Relaxed structures from a DFT study of one Ir atom on free-standing monolayer 1H-MoS2 with a 21.8° tilt boundary of pentagons and heptagons, with S-S bonds

They can include metastable forms and reference structures, such as a clean host or a free molecule. Learned potentials proposed many of the starting structures, and made any amorphous part.

A slab (IrMo40S80, net moment 3 μB), relaxed in r2SCAN+rVV10:
121
Lattice="16.932 0 0 0 20.971 0 0 0 17" pbc="T T F"
S 2.382 8.204 6.131
S 10.811 8.202 6.148
S 5.478 9.032 6.108
S 13.907 9.062 6.094
S 5.475 11.94 6.117
S 13.913 11.94 6.11
S 6.612 1.027 6.158
S 15.12 1.178 6.19
S 4.182 3.032 6.199
S 12.668 3.058 6.22
S 7.283 3.949 6.239
S 15.71 4.149 6.178
S 1.811 5.013 6.186
S 10.255 4.995 6.211
S 4.829 6.038 6.199
S 13.243 6.097 6.188
S 7.924 7.145 6.211
S 16.388 7.243 6.176
S 8.409 10.488 6.219
S 16.866 10.503 6.195
S 2.378 12.781 6.153
S 10.821 12.783 6.163
S 7.926 13.821 6.226
S 16.384 13.776 6.21
S 4.827 14.929 6.228
S 13.27 14.912 6.237
S 1.808 15.959 6.239
S 10.268 15.973 6.232
S 4.192 17.919 6.238
S 6.613 19.925 6.166
S 1.203 1.735 6.323
S 9.725 1.758 6.298
S 15.734 16.923 6.296
S 7.286 17.011 6.261
S 12.701 17.92 6.282
S 9.722 19.197 6.313
S 3.695 20.946 6.263
S 12.235 20.921 6.326
S 1.204 19.157 6.37
S 15.155 19.954 6.449
Mo 0.038 5.506 7.724
Mo 2.992 6.415 7.73
Mo 11.424 6.422 7.746
Mo 6.095 7.381 7.733
Mo 14.546 7.427 7.716
Mo 0.62 8.705 7.706
Mo 9.062 8.663 7.731
Mo 3.762 9.327 7.71
Mo 12.209 9.331 7.715
Mo 6.501 10.482 7.724
Mo 14.954 10.491 7.711
Mo 3.76 11.639 7.719
Mo 12.214 11.648 7.726
Mo 0.614 12.286 7.725
Mo 9.069 12.304 7.741
Mo 4.796 1.408 7.819
Mo 13.296 1.44 7.846
Mo 7.948 2.227 7.809
Mo 16.341 2.483 7.783
Mo 2.404 3.296 7.785
Mo 10.882 3.294 7.799
Mo 5.433 4.343 7.771
Mo 13.887 4.446 7.764
Mo 8.483 5.383 7.765
Mo 6.098 13.581 7.751
Mo 14.551 13.558 7.751
Mo 2.996 14.551 7.768
Mo 11.436 14.553 7.774
Mo 0.037 15.489 7.783
Mo 8.489 15.579 7.783
Mo 5.445 16.616 7.804
Mo 13.895 16.55 7.841
Mo 2.42 17.66 7.84
Mo 10.877 17.672 7.826
Mo 7.949 18.74 7.826
Mo 4.81 19.555 7.84
Mo 16.364 18.576 7.933
Mo 13.308 19.505 7.946
Mo 1.977 20.921 7.859
Mo 10.43 20.969 7.863
S 15.176 1.22 9.207
S 16.391 7.263 9.249
S 8.397 10.48 9.242
S 16.864 10.487 9.228
S 1.194 1.801 9.306
S 7.274 3.991 9.326
S 15.742 4.223 9.311
S 10.256 5.045 9.331
S 1.796 5.069 9.302
S 4.815 6.077 9.288
S 13.256 6.141 9.294
S 7.915 7.177 9.273
S 2.373 8.228 9.295
S 10.818 8.231 9.311
S 5.461 9.042 9.333
S 13.912 9.065 9.329
S 5.461 11.912 9.341
S 13.915 11.901 9.345
S 2.374 12.729 9.316
S 10.822 12.733 9.326
S 16.391 13.713 9.287
S 7.921 13.782 9.288
S 13.261 14.828 9.339
S 4.827 14.879 9.318
S 7.288 16.974 9.348
S 3.719 0.004 9.424
S 12.218 0.022 9.45
S 9.712 1.816 9.352
S 4.178 3.081 9.384
S 12.672 3.133 9.384
S 1.811 15.89 9.356
S 10.252 15.915 9.353
S 15.766 16.759 9.397
S 4.213 17.885 9.422
S 1.255 19.161 9.384
S 9.71 19.164 9.366
S 6.619 1.045 9.48
S 12.612 17.812 9.455
S 6.629 19.938 9.495
S 15.001 19.399 9.806
Ir 15.604 0.144 10.906

A slab (IrMo40S80, net moment 1 μB), relaxed in r2SCAN+rVV10:
121
Lattice="16.932 0 0 0 20.971 0 0 0 17" pbc="T T F"
S 5.463 9.033 6.711
S 13.921 9.034 6.7
S 5.463 11.938 6.711
S 13.921 11.936 6.7
S 6.633 1.048 6.831
S 10.255 4.994 6.834
S 4.809 6.043 6.832
S 13.266 6.048 6.827
S 7.916 7.166 6.821
S 16.391 7.176 6.812
S 2.371 8.182 6.752
S 10.818 8.19 6.751
S 8.401 10.485 6.813
S 16.872 10.485 6.799
S 2.371 12.788 6.752
S 10.818 12.781 6.751
S 7.916 13.805 6.821
S 16.391 13.794 6.813
S 4.809 14.927 6.833
S 13.266 14.922 6.828
S 10.255 15.977 6.835
S 6.634 19.922 6.832
S 3.735 0 6.887
S 12.204 0 6.947
S 15.102 1.046 6.947
S 9.706 1.759 6.949
S 4.172 3.041 6.872
S 12.672 3.034 6.878
S 7.265 4.004 6.856
S 15.735 4.001 6.895
S 1.812 4.975 6.855
S 1.812 15.995 6.855
S 7.265 16.966 6.856
S 15.735 16.969 6.896
S 4.172 17.929 6.872
S 12.672 17.937 6.879
S 9.706 19.212 6.95
S 15.102 19.925 6.947
S 1.199 1.753 7.087
S 1.199 19.217 7.087
Mo 6.086 7.397 8.348
Mo 14.55 7.407 8.338
Mo 0.612 8.685 8.321
Mo 9.065 8.675 8.332
Mo 3.755 9.328 8.316
Mo 12.213 9.328 8.31
Mo 6.492 10.485 8.321
Mo 14.957 10.485 8.307
Mo 3.755 11.643 8.317
Mo 12.213 11.643 8.31
Mo 0.612 12.286 8.322
Mo 9.065 12.295 8.332
Mo 6.086 13.573 8.349
Mo 14.55 13.564 8.338
Mo 7.908 2.311 8.446
Mo 10.872 3.303 8.437
Mo 5.434 4.373 8.418
Mo 13.893 4.405 8.433
Mo 0.033 5.449 8.388
Mo 8.479 5.42 8.384
Mo 2.981 6.418 8.375
Mo 11.43 6.421 8.362
Mo 11.43 14.549 8.363
Mo 2.981 14.552 8.375
Mo 0.033 15.521 8.388
Mo 8.479 15.551 8.384
Mo 5.434 16.598 8.418
Mo 13.893 16.566 8.434
Mo 10.872 17.668 8.438
Mo 7.908 18.66 8.446
Mo 10.445 0 8.492
Mo 4.816 1.417 8.48
Mo 13.259 1.433 8.536
Mo 2.415 3.304 8.477
Mo 2.415 17.667 8.478
Mo 13.259 19.537 8.537
Mo 4.816 19.554 8.48
Mo 2.11 0 8.574
Mo 16.322 2.422 8.605
Mo 16.322 18.548 8.605
Ir 16.674 0 9.837
S 8.391 10.485 9.84
S 16.859 10.485 9.827
S 4.813 6.11 9.925
S 13.253 6.14 9.921
S 7.914 7.214 9.886
S 16.386 7.248 9.877
S 2.363 8.247 9.915
S 10.822 8.243 9.913
S 5.451 9.06 9.94
S 13.915 9.066 9.93
S 5.451 11.911 9.941
S 13.915 11.905 9.93
S 2.363 12.723 9.916
S 10.822 12.727 9.914
S 16.387 13.723 9.878
S 7.914 13.757 9.886
S 13.253 14.83 9.921
S 4.813 14.861 9.925
S 9.695 1.81 9.972
S 4.219 3.101 10.048
S 7.276 4.06 9.973
S 15.732 4.228 10.022
S 1.801 5.085 9.973
S 10.248 5.068 9.951
S 1.801 15.886 9.973
S 10.248 15.902 9.952
S 15.732 16.743 10.023
S 7.276 16.911 9.973
S 4.219 17.869 10.048
S 9.695 19.16 9.972
S 3.827 0 10.128
S 12.179 0 10.097
S 6.674 1.056 10.084
S 12.625 3.146 10.056
S 12.625 17.825 10.056
S 6.674 19.915 10.084
S 1.249 1.832 10.151
S 1.249 19.139 10.151
S 14.984 1.417 10.3
S 14.984 19.554 10.3

A slab (IrMo40S80, net moment 3 μB), relaxed in r2SCAN+rVV10:
121
Lattice="16.932 0 0 0 20.971 0 0 0 17" pbc="T T F"
S 2.369 8.18 6.747
S 10.816 8.188 6.746
S 5.462 9.032 6.706
S 13.919 9.033 6.694
S 5.462 11.939 6.706
S 13.919 11.938 6.694
S 2.369 12.79 6.748
S 10.816 12.782 6.746
S 6.632 1.048 6.836
S 10.253 4.992 6.835
S 4.807 6.041 6.831
S 13.264 6.046 6.826
S 7.915 7.163 6.818
S 16.389 7.174 6.809
S 8.399 10.485 6.807
S 16.87 10.485 6.792
S 7.915 13.807 6.818
S 16.39 13.796 6.81
S 4.807 14.929 6.832
S 13.264 14.925 6.826
S 10.253 15.979 6.835
S 6.632 19.922 6.836
S 3.733 0 6.893
S 4.171 3.039 6.875
S 12.671 3.032 6.882
S 7.263 4.002 6.858
S 15.734 3.998 6.897
S 1.81 4.972 6.855
S 1.81 15.998 6.856
S 7.263 16.968 6.857
S 15.734 16.972 6.898
S 4.171 17.931 6.876
S 12.671 17.939 6.882
S 12.203 0 6.952
S 15.101 1.046 6.952
S 9.704 1.758 6.955
S 9.704 19.214 6.955
S 15.101 19.925 6.951
S 1.197 1.752 7.093
S 1.197 19.219 7.093
Mo 6.084 7.397 8.345
Mo 14.548 7.407 8.334
Mo 0.61 8.685 8.316
Mo 9.064 8.675 8.327
Mo 3.753 9.327 8.311
Mo 12.211 9.328 8.304
Mo 6.49 10.485 8.315
Mo 14.955 10.485 8.3
Mo 3.753 11.643 8.311
Mo 12.211 11.643 8.304
Mo 0.61 12.286 8.316
Mo 9.064 12.295 8.327
Mo 6.085 13.573 8.345
Mo 14.548 13.564 8.334
Mo 7.907 2.31 8.45
Mo 10.871 3.303 8.44
Mo 5.433 4.373 8.42
Mo 13.892 4.404 8.435
Mo 0.031 5.449 8.387
Mo 8.477 5.42 8.384
Mo 2.979 6.418 8.373
Mo 11.428 6.421 8.36
Mo 11.428 14.55 8.361
Mo 2.979 14.552 8.373
Mo 0.031 15.522 8.388
Mo 8.477 15.551 8.384
Mo 5.433 16.598 8.42
Mo 13.892 16.566 8.435
Mo 10.871 17.668 8.44
Mo 7.906 18.659 8.45
Mo 10.445 0.001 8.497
Mo 4.815 1.416 8.486
Mo 13.258 1.433 8.542
Mo 2.414 3.304 8.48
Mo 2.414 17.666 8.48
Mo 13.258 19.537 8.542
Mo 4.815 19.554 8.486
Mo 2.109 0 8.58
Mo 16.321 2.421 8.61
Mo 16.321 18.55 8.61
Ir 16.672 0 9.845
S 8.389 10.485 9.835
S 16.856 10.485 9.822
S 4.812 6.112 9.924
S 13.252 6.142 9.919
S 7.913 7.216 9.882
S 16.385 7.25 9.873
S 2.361 8.249 9.91
S 10.821 8.245 9.909
S 5.449 9.061 9.935
S 13.912 9.067 9.924
S 5.449 11.909 9.936
S 13.913 11.904 9.924
S 2.361 12.721 9.911
S 10.821 12.725 9.909
S 16.385 13.721 9.874
S 7.913 13.755 9.883
S 13.251 14.829 9.919
S 4.812 14.858 9.924
S 9.694 1.812 9.975
S 7.275 4.061 9.975
S 15.731 4.229 10.024
S 1.799 5.087 9.973
S 10.246 5.07 9.951
S 1.799 15.884 9.973
S 10.246 15.901 9.952
S 15.731 16.742 10.024
S 7.275 16.908 9.976
S 9.694 19.159 9.975
S 3.826 0 10.135
S 12.178 0 10.103
S 6.673 1.056 10.09
S 4.218 3.103 10.051
S 12.623 3.147 10.059
S 12.623 17.824 10.059
S 4.218 17.868 10.051
S 6.673 19.914 10.09
S 1.248 1.833 10.156
S 1.247 19.138 10.156
S 14.983 1.419 10.306
S 14.983 19.552 10.305

A slab (IrMo40S80, net moment 3 μB), relaxed in r2SCAN+rVV10:
121
Lattice="16.932 0 0 0 20.971 0 0 0 17" pbc="T T F"
S 3.632 0.006 6.928
S 12.346 0.006 6.943
S 6.609 1.052 6.881
S 15.145 1.471 6.866
S 4.197 3.082 6.915
S 12.647 3.157 6.933
S 15.737 4.318 6.95
S 2.372 8.245 6.915
S 10.79 8.23 6.912
S 5.46 9.042 6.887
S 13.881 9.067 6.881
S 5.462 11.918 6.874
S 13.883 11.892 6.868
S 2.372 12.718 6.896
S 10.79 12.732 6.894
S 16.38 13.653 6.938
S 7.909 13.783 6.946
S 13.23 14.808 6.924
S 4.825 14.89 6.936
S 1.818 15.868 6.923
S 10.241 15.931 6.927
S 15.738 16.657 6.922
S 7.276 16.957 6.926
S 12.647 17.822 6.909
S 4.196 17.895 6.892
S 15.145 19.512 6.854
S 6.608 19.927 6.871
S 9.725 1.76 7
S 1.224 1.903 7.01
S 7.275 4.016 6.953
S 10.24 5.041 6.954
S 1.817 5.103 6.951
S 4.824 6.078 6.964
S 13.229 6.161 6.952
S 7.908 7.182 6.97
S 16.379 7.311 6.962
S 8.385 10.479 6.975
S 16.839 10.479 6.967
S 1.225 19.077 6.995
S 9.725 19.222 6.986
Mo 1.87 0 8.499
Mo 10.55 0.002 8.498
Ir 15.754 0 8.501
Mo 4.764 1.416 8.505
Mo 13.369 1.546 8.506
Mo 7.91 2.29 8.507
Mo 16.357 2.626 8.51
Mo 10.864 3.313 8.51
Mo 2.431 3.368 8.511
Mo 5.442 4.37 8.511
Mo 13.873 4.514 8.512
Mo 8.469 5.418 8.511
Mo 0.049 5.602 8.512
Mo 2.999 6.463 8.51
Mo 11.405 6.46 8.51
Mo 6.092 7.403 8.507
Mo 14.532 7.465 8.508
Mo 0.612 8.736 8.503
Mo 9.049 8.676 8.503
Mo 3.751 9.339 8.501
Mo 12.175 9.34 8.501
Mo 6.494 10.485 8.495
Mo 14.932 10.485 8.495
Mo 3.751 11.632 8.489
Mo 12.175 11.631 8.489
Mo 0.612 12.234 8.488
Mo 9.049 12.294 8.487
Mo 14.532 13.506 8.484
Mo 6.092 13.567 8.484
Mo 2.998 14.507 8.483
Mo 11.405 14.511 8.483
Mo 0.049 15.368 8.482
Mo 8.469 15.552 8.482
Mo 13.873 16.457 8.483
Mo 5.442 16.6 8.483
Mo 2.43 17.603 8.486
Mo 10.863 17.659 8.485
Mo 16.357 18.345 8.489
Mo 7.908 18.678 8.488
Mo 13.369 19.425 8.493
Mo 4.763 19.554 8.492
S 9.726 1.751 10.01
S 1.225 1.895 10.004
S 7.909 7.188 10.045
S 8.384 10.491 10.014
S 16.838 10.491 10.024
S 16.379 13.658 10.03
S 7.908 13.787 10.022
S 13.229 14.809 10.04
S 4.824 14.89 10.029
S 1.817 15.865 10.044
S 10.24 15.928 10.039
S 15.737 16.651 10.046
S 7.275 16.952 10.042
S 1.224 19.066 9.988
S 9.723 19.212 9.995
S 6.61 1.042 10.125
S 15.145 1.46 10.146
S 4.198 3.076 10.104
S 12.646 3.151 10.087
S 7.277 4.012 10.068
S 15.738 4.316 10.075
S 10.241 5.042 10.067
S 1.819 5.104 10.072
S 4.826 6.082 10.057
S 13.229 6.165 10.069
S 16.38 7.319 10.055
S 10.789 8.239 10.097
S 2.372 8.254 10.095
S 5.461 9.053 10.116
S 13.882 9.08 10.123
S 5.46 11.928 10.103
S 13.881 11.903 10.11
S 2.372 12.724 10.077
S 10.79 12.739 10.078
S 12.645 17.812 10.064
S 4.196 17.886 10.08
S 15.144 19.499 10.134
S 6.608 19.916 10.114
S 3.633 20.964 10.07
S 12.345 20.965 10.055
